Relaxed crystal structures

MgGa2Te4 (Pmn21), relaxed in r2SCAN+rVV10:
{"group": "Pmn2_1", "cell": {"a": 8.412, "b": 7.513, "c": 7.03}, "sites": [["Mg", "2a", 0, 0.3355, 0], ["Ga", "4b", 0.2506, 0.8466, 0.0018], ["Te", "4b", 0.2241, 0.8277, 0.3747], ["Te", "2a", 0, 0.3477, 0.3995], ["Te", "2a", 0, 0.6848, 0.8513]]}

BaGa2Te4 (I-4), relaxed in r2SCAN+rVV10:
{"group": "I-4", "cell": {"a": 7.512, "c": 8.97}, "sites": [["Ba", "2a", 0, 0, 0], ["Ga", "2b", 0, 0, 0.5], ["Ga", "2c", 0, 0.5, 0.25], ["Te", "8g", 0.281, 0.3124, 0.1621]]}

MgGa2Te4 (P21), relaxed in r2SCAN+rVV10:
{"group": "P2_1", "cell": {"a": 7.338, "b": 8.782, "c": 7.026, "beta": 93.26}, "sites": [["Mg", "2a", 0.6921, 0, 0.3635], ["Ga", "2a", 0.3069, -0.0011, 0.6418], ["Ga", "2a", 0.1945, 0.2508, 0.1426], ["Te", "2a", 0.3139, -0.0127, 0.2659], ["Te", "2a", 0.6571, 0.0118, 0.7592], ["Te", "2a", 0.1359, 0.2374, 0.7632], ["Te", "2a", 0.8394, 0.2598, 0.2089]]}

RaGa2Te4 (I-4), relaxed in r2SCAN+rVV10:
{"group": "I-4", "cell": {"a": 7.615, "c": 9.133}, "sites": [["Ra", "2a", 0, 0, 0], ["Ga", "2b", 0, 0, 0.5], ["Ga", "2c", 0, 0.5, 0.25], ["Te", "8g", 0.279, 0.3203, 0.1595]]}
